Relaxed structures from a DFT study of an O vacancy near the interface of amorphous HfO2 on amorphous InGaZn4O7

They can include metastable forms and reference structures, such as a clean host or a free molecule. Learned potentials proposed many of the starting structures, and made any amorphous part.

A periodic cell (Ga22Hf80In22O313Zn88), relaxed in HSE06:
525
Lattice="11 11 0 -11 11 0 0 0 26.5684" pbc="T T T"
O 4.369 8.641 0.005
O -6.617 8.617 0.127
O -0.035 18.123 0.545
O -0.039 7.139 0.554
O 2.951 17.479 0.643
O 2.934 6.539 0.653
In 1.486 2.521 0.837
O 6.795 8.969 0.788
In 1.521 13.498 0.845
O -4.235 8.957 0.911
O -1.297 9.504 0.87
O -1.294 20.502 0.886
Zn 2.62 8.442 1.013
Zn 0.103 10.843 1.01
Zn -3.66 7.095 1.105
Zn -3.68 18.099 1.09
Zn 0.148 21.794 1.054
O -4.829 5.54 1.32
O -4.893 16.583 1.346
O 1.303 4.485 1.437
Zn -8.148 8.373 1.425
Zn -5.056 12.779 1.403
Zn 5.892 12.763 1.397
O -9.141 9.975 1.492
O 1.807 10.029 1.481
O 5.177 10.937 1.497
O -5.831 10.973 1.516
O 1.308 15.461 1.451
In -3.03 10.494 1.57
In 7.938 10.489 1.57
O -0.107 1.594 2.021
O -0.117 12.605 2.009
Zn 4.419 17.025 1.958
Zn 4.548 6.609 2.175
Zn -0.831 7.936 2.181
Zn 3.351 11.009 2.167
Zn -7.676 11.076 2.154
Zn -0.822 18.928 2.172
O -3.15 12.407 2.291
O 7.831 12.401 2.332
Zn 5.473 8.919 2.414
Zn -5.476 9.152 2.501
O 2.65 12.834 2.47
O -8.348 12.891 2.456
O -5.507 14.169 2.638
O 5.418 14.203 2.576
O -2.096 4.104 2.683
Zn -4.075 4.347 2.692
O -2.106 15.116 2.689
Zn -4.098 15.441 2.699
Ga -1.683 2.342 2.762
O -2.558 7.233 2.783
Ga -1.685 13.362 2.76
O -2.546 18.211 2.763
O -6.774 7.804 2.864
Zn 1.552 5.251 3.137
Zn 1.491 16.155 3.199
O 7.015 9.868 3.508
O 3.502 5.579 3.617
O -3.954 9.943 3.578
O 3.47 16.41 3.611
Zn 1.022 1.876 3.717
O 0.13 6.484 3.68
Zn 1.009 12.817 3.709
In 3.755 14.19 3.72
In -7.22 14.264 3.671
O 0.134 17.481 3.671
O -0.716 9.153 3.924
O -0.729 20.154 3.918
O 3.969 10.528 4.018
O -7.007 10.561 4.002
In -1.942 5.682 4.114
In -1.932 16.68 4.121
Zn 8.188 8.601 4.348
Zn 5.78 11.137 4.345
O 1.787 3.589 4.383
Zn -2.793 8.645 4.409
Zn -5.223 11.238 4.386
O 1.746 14.508 4.424
O -0.999 1.88 4.5
O -1.021 12.864 4.497
O -3.895 4.861 4.621
O 2.243 8.259 4.602
O -3.89 15.867 4.644
Ga 3.639 18.049 4.581
O 2.197 19.337 4.605
Zn -0.856 10.928 4.727
Zn 10.143 10.931 4.705
Ga 0.419 7.938 4.775
Ga 0.408 18.934 4.775
Ga 3.469 6.832 5.003
O 5.026 13.045 5.02
O -6.008 13.078 5.043
O -9.701 11.311 5.089
O 1.282 11.26 5.1
Ga -8.254 10.023 5.167
Ga 2.744 9.97 5.185
Zn -4.638 14.347 5.469
Zn 6.363 14.345 5.476
O -2.702 7.176 5.664
O -5.937 7.384 5.693
O -2.709 18.179 5.661
O 5.036 7.352 5.765
Zn 1.021 4.631 5.868
O -0.954 4.939 5.864
Zn 1.062 15.661 5.903
O -0.943 15.942 5.866
Zn -1.438 3.038 6.093
Zn -4.469 6.13 6.071
O -2.084 10.409 6.127
O 8.921 10.448 6.119
Zn -1.419 14.044 6.091
Zn -4.454 17.129 6.094
O 2.377 17.067 6.288
O 2.389 6.008 6.366
O 6.017 10.825 6.363
O -4.983 10.853 6.379
O 0.121 7.912 6.589
Ga 1.201 12.32 6.644
O 0.085 18.924 6.579
Ga 1.201 1.321 6.657
Zn 4.682 12.288 6.749
O -3.222 13.413 6.739
O 7.769 13.415 6.739
Zn -5.635 8.982 6.751
Zn 5.364 8.975 6.776
Zn -6.324 12.314 6.775
O 0.482 2.971 6.916
O -7.691 9.509 6.885
O 3.284 9.463 6.91
Ga -3.309 11.499 6.945
Ga 7.68 11.503 6.941
O 0.482 13.967 6.921
O -5.639 15.496 6.904
O 5.371 15.507 6.886
In -1.534 6.556 7.323
In -1.527 17.557 7.317
Zn -0.803 9.554 7.375
O -8.138 12.127 7.428
O 2.867 12.103 7.402
Zn -0.825 20.558 7.352
Zn 3.717 16.291 7.489
Zn 3.74 5.223 7.632
Zn 1.991 18.639 7.556
O 0.151 0.262 7.73
Zn 1.944 7.636 7.673
O 0.137 11.275 7.725
O -3.353 5.52 7.992
O -3.362 16.525 7.994
O -4.651 8.341 8.359
O 6.337 8.332 8.382
In -4.387 14.644 8.41
In 6.587 14.654 8.417
Ga -8.326 10.446 8.479
Ga 2.667 10.454 8.483
O -5.748 13.024 8.513
O 5.247 13.014 8.488
Zn 0.643 3.877 8.716
O -0.292 5.581 8.728
Zn 0.654 14.883 8.712
O -0.319 16.565 8.735
O -1.608 19.387 8.745
O -1.6 8.383 8.755
O -3.299 11.256 8.755
O 7.691 11.252 8.751
O 3.465 6.884 8.891
O 1.455 9.1 8.893
O 2.62 15.142 8.902
O 3.511 17.886 8.854
O 1.49 20.062 8.859
O 2.608 4.132 8.955
Zn -7.67 13.334 9.229
Zn 3.336 13.352 9.206
Ga 0.264 0.908 9.457
Zn 4.631 8.343 9.5
Zn -6.359 8.35 9.472
Ga 0.259 11.921 9.452
In -4.252 6.458 9.606
O -6.795 10.247 9.606
O 4.194 10.242 9.61
Zn -5.248 11.53 9.619
Zn 5.742 11.533 9.616
In -4.255 17.453 9.621
O -0.298 2.579 9.811
In -3.295 9.341 9.803
In 7.702 9.339 9.806
O -8.94 11.76 9.849
O 2.059 11.78 9.837
O -0.299 13.591 9.813
O -5.661 15.907 10.031
O 5.364 15.899 10.029
In -0.081 8.95 10.324
In -0.066 19.93 10.276
O -0.884 10.889 10.399
O 10.126 10.864 10.39
Zn -2.735 12.357 10.437
Zn 8.256 12.351 10.435
O -3.63 14.129 10.4
O 7.374 14.123 10.396
In 3.302 5.513 10.511
Ga -0.715 5.925 10.46
In 3.317 16.509 10.452
Ga -0.723 16.917 10.464
O -2.561 6.122 10.873
O -4.92 7.989 10.858
O 6.067 7.981 10.876
O -2.569 17.115 10.883
O 4.087 13.093 11.04
O 0.517 7.131 11.08
O -4.082 10.985 11.099
O 6.907 10.982 11.093
O -6.92 13.09 11.059
O 0.509 18.128 11.077
Zn -5.43 14.359 11.362
Zn 5.578 14.356 11.364
O -2.063 8.873 11.492
In -7.663 10.979 11.544
In 3.332 10.991 11.541
O -2.068 19.864 11.485
Zn -2.572 4.27 11.629
Zn -2.573 15.267 11.642
O -0.572 4.557 11.705
O -0.576 15.557 11.718
Zn -0.234 2.628 11.772
Zn -0.232 13.63 11.772
O -9.397 9.815 11.944
O 1.591 9.828 11.946
O 3.714 17.934 12.045
O 2.3 4.611 12.118
O 3.701 6.954 12.058
O 2.311 15.613 12.076
Zn 2.046 7.979 12.181
Zn 9.425 10.614 12.241
Zn 2.052 18.962 12.165
Zn -1.593 10.632 12.253
O -1.923 12.614 12.302
O 9.082 12.6 12.292
Zn -8.248 13.67 12.413
Zn 2.753 13.681 12.397
Zn -2.695 7.386 12.546
Ga -5.828 7.955 12.566
Ga 5.164 7.962 12.589
O -6.276 9.742 12.584
O 4.716 9.752 12.591
Zn -2.698 18.388 12.551
Zn -4.629 10.797 12.95
Zn 6.375 10.796 12.947
O 1.022 1.839 12.974
O 1.025 12.846 12.973
Zn 0.536 5.468 13.085
Zn 0.543 16.466 13.081
O -5.86 15.024 13.171
O 5.146 15.025 13.167
O -4.455 7.042 13.422
O 6.543 7.04 13.431
O -7.268 11.937 13.467
O 3.723 11.953 13.456
O -2.822 4.108 13.552
O -2.826 15.11 13.564
Zn 3.477 16.11 13.631
Zn 3.471 5.086 13.673
Zn -9.954 10.864 13.696
Zn 1.042 10.875 13.702
O 1.387 7.137 13.787
O -4.46 12.627 13.794
O 6.541 12.629 13.783
O 1.396 18.129 13.778
O -1.443 6.663 13.881
O -0.805 9.984 13.886
Ga -2.733 13.283 13.874
Ga 8.271 13.28 13.861
O -1.446 17.663 13.886
O -0.8 20.976 13.882
Zn -4.509 5.096 13.977
Zn -4.516 16.096 13.982
O -3.833 9.607 14.295
O 7.17 9.604 14.29
Zn -0.254 19.126 14.344
O 2.95 3.191 14.414
Zn -0.263 8.134 14.351
O 2.952 14.21 14.4
O -0.08 4.273 14.639
Zn -6.926 10.264 14.616
Zn 4.071 10.276 14.612
O -0.077 15.274 14.641
O -6.485 8.215 14.729
O 4.512 8.211 14.722
Hf -6.194 13.238 14.694
Hf 4.807 13.249 14.679
O -8.818 9.73 14.901
O 2.183 9.738 14.901
Hf 1.122 2.692 14.986
Hf 1.132 13.7 14.982
O -1.703 12.538 15.196
O 9.304 12.539 15.186
Hf -1.725 5.269 15.357
Hf 2.573 7.727 15.428
Hf -2.26 10.34 15.39
Hf 8.745 10.334 15.384
Hf -1.728 16.265 15.355
O 3.101 16.765 15.443
Hf 2.576 18.722 15.428
O 3.086 5.766 15.464
Hf -4.493 7.861 15.531
Hf 6.51 7.859 15.532
O -3.735 5.908 15.612
O -10.03 11.859 15.597
O 0.97 11.868 15.599
O -3.737 16.904 15.617
O -6.233 11.7 16.032
O 4.769 11.704 16.017
O -5.91 14.781 16.047
O 5.097 14.781 16.038
O -2.526 8.356 16.116
O -2.528 19.354 16.115
O -2.811 3.773 16.232
O 0.642 7.96 16.168
O -2.818 14.771 16.238
O 0.645 18.941 16.164
O -0.753 10.008 16.634
O -3.468 11.473 16.562
O 7.536 11.472 16.552
O -0.747 20.997 16.625
O 1.81 3.317 16.806
O 1.823 14.322 16.804
Hf -9.692 10.282 16.871
Hf 1.304 10.285 16.871
O -5.615 6.581 17.016
O 5.386 6.586 17.018
O -5.126 9.113 17.017
O 5.87 9.117 17.009
Hf 3.365 4.632 17.144
O -1.18 6.039 17.133
Hf 3.378 15.638 17.126
O -1.191 17.033 17.134
O -8.097 8.776 17.194
O 2.899 8.777 17.195
Hf -2.281 13.083 17.24
Hf 8.724 13.082 17.228
Hf -4.409 4.725 17.375
Hf -4.414 15.727 17.379
Hf -0.904 8.047 17.479
Hf -0.899 19.04 17.476
Hf -5.156 11.08 17.679
Hf 5.844 11.085 17.669
O -0.764 3.518 18.061
O -9.067 11.708 18.08
O 1.933 11.71 18.079
O -0.761 14.518 18.058
Hf -6.524 7.935 18.189
Hf 4.476 7.94 18.187
O -0.859 1.037 18.293
O 2.972 6.236 18.329
O -0.858 12.043 18.305
O -3.766 13.879 18.342
O 7.235 13.87 18.329
O 2.975 17.235 18.316
Hf 0.892 2.309 18.514
Hf 0.899 13.315 18.509
O -6.124 15.274 18.502
O 4.878 15.27 18.495
O 0.333 20.395 18.647
O -3.323 5.815 18.739
O 0.329 9.4 18.654
O -3.328 16.828 18.751
O -2.256 8.678 18.925
O -2.253 19.672 18.92
O -6.274 9.886 18.974
O 4.731 9.891 18.968
O -3.511 11.306 19.021
O 7.484 11.297 19.012
O 2.313 3.809 19.193
Hf -1.455 5.106 19.191
O -5.919 12.492 19.214
O 5.082 12.495 19.209
O 2.312 14.809 19.201
Hf -1.452 16.104 19.19
O 0.291 6.865 19.336
O 0.288 17.856 19.321
Hf -1.65 10.618 19.578
Hf 9.346 10.613 19.574
O -5.369 7.433 19.839
O 5.615 7.425 19.838
Hf 1.838 5.682 20.083
Hf -6.824 14.229 20.088
Hf 4.174 14.235 20.085
Hf 1.838 16.685 20.076
Hf -3.345 7.701 20.303
Hf 7.65 7.672 20.278
Hf -3.805 12.995 20.337
Hf 7.194 12.992 20.318
O -2.357 3.639 20.377
Hf 1.061 8.772 20.384
O -2.355 14.633 20.382
Hf 1.061 19.78 20.38
O 0.613 2.002 20.514
O 0.623 13.002 20.512
O 2.738 7.561 20.645
O -8.616 10.319 20.585
O 2.393 10.308 20.579
Hf -6.659 10.975 20.561
Hf 4.352 10.977 20.56
O 2.743 18.574 20.622
O -0.064 4.681 20.732
O -0.061 15.674 20.724
O 8.971 12.13 20.844
O -2.026 6.408 20.929
O -2.027 12.126 20.863
O -2.018 17.401 20.922
O -0.137 21.346 21.05
O -0.132 10.342 21.06
O -5.121 14.425 21.111
O 5.884 14.422 21.102
O 3.529 4.96 21.203
O -7.681 12.672 21.175
O 3.319 12.671 21.169
O 3.552 15.991 21.188
O -2.658 9.52 21.291
O 8.341 9.52 21.286
O -4.858 11.52 21.436
O 6.152 11.527 21.429
Hf -1.001 2.742 21.57
Hf -0.986 13.741 21.565
Hf -6.318 7.39 21.673
Hf 4.682 7.396 21.682
Hf -9.432 11.732 21.846
Hf 1.572 11.722 21.835
O -6.303 9.448 21.899
O 4.729 9.446 21.883
O -0.051 7.986 22.075
O 6.718 7.965 22.139
O -0.055 18.985 22.057
O -4.301 7.995 22.164
O 1.389 5.937 22.332
O 1.388 16.943 22.306
Hf -0.791 5.897 22.462
Hf -0.79 16.897 22.458
O -5.264 5.894 22.642
O 5.705 5.893 22.652
Hf -4.427 10.045 22.727
Hf 6.629 10.021 22.679
O -3.193 13.537 22.674
O 7.838 13.544 22.657
Hf -1.138 9.876 22.85
O 1.683 3.208 22.931
O -0.165 12.163 22.945
Hf -1.099 20.87 22.86
O -0.175 1.147 22.952
O -9.425 9.729 23.009
O 1.628 9.721 23.014
O 1.71 14.264 22.957
Hf -4.492 15.08 22.984
Hf 6.525 15.076 22.963
Hf 2.899 4.631 23.132
Hf 2.933 15.684 23.135
O -0.722 3.95 23.194
O -0.724 14.949 23.189
O -2.736 5.501 23.432
O 3.556 7.338 23.383
O -2.745 16.491 23.417
O 3.552 18.278 23.355
Hf 1.522 7.715 23.476
Hf 1.523 18.708 23.459
O -2.738 10.894 23.563
O 8.286 10.89 23.558
O -6.414 14.477 23.627
O 4.604 14.497 23.618
O -2.179 8.281 23.792
O -8.624 11.976 23.778
O 2.369 12.002 23.759
O -2.156 19.274 23.786
Hf -3.901 7.082 24.098
Hf -3.877 18.089 24.098
O -5.291 11.594 24.238
O 5.719 11.624 24.239
Hf 0.503 2.467 24.499
O -0.054 6.726 24.485
O -4.96 8.894 24.503
O 6.109 8.92 24.458
Hf 0.512 13.497 24.489
O -0.046 17.735 24.471
Hf -3.267 12.523 24.648
Hf 7.74 12.513 24.638
O -0.238 9.687 24.734
O 2.452 5.672 24.846
Hf 4.054 12.893 24.841
O -0.229 20.683 24.762
Zn -1.883 4.153 24.888
Hf -6.948 12.881 24.863
Zn -1.897 15.161 24.891
O 2.444 16.69 24.851
Hf -9.173 10.438 24.999
Hf 1.827 10.461 24.976
O -3.857 14.586 24.977
O 7.16 14.582 24.954
O -1.476 2.116 25.107
O -1.485 13.118 25.099
O -5.41 6.128 25.255
O 5.62 6.117 25.252
O 2.09 8.42 25.322
O 2.152 19.425 25.266
Hf 3.925 7.11 25.443
Hf -7.102 7.167 25.464
O 2.374 2.918 25.563
Hf -1.159 8.109 25.64
O 2.375 13.925 25.573
O -0.029 4.124 25.725
O 3.642 11.045 25.749
O -0.045 15.134 25.719
Hf -1.156 19.102 25.654
O -7.349 11.031 25.773
O -2.809 6.999 25.908
O -2.791 17.965 25.899
O 0.809 0.894 26.046
Hf 5.567 10.2 26.026
O 0.799 11.909 26.017
Hf -5.456 10.184 26.067
O -3.737 11.399 26.318
O 7.267 11.446 26.324
Zn -5.124 15.413 26.327
Zn 5.891 15.405 26.258
Hf 1.082 5.654 26.385
O -5.918 13.607 26.392
O 5.072 13.623 26.375
Hf 1.085 16.636 26.395
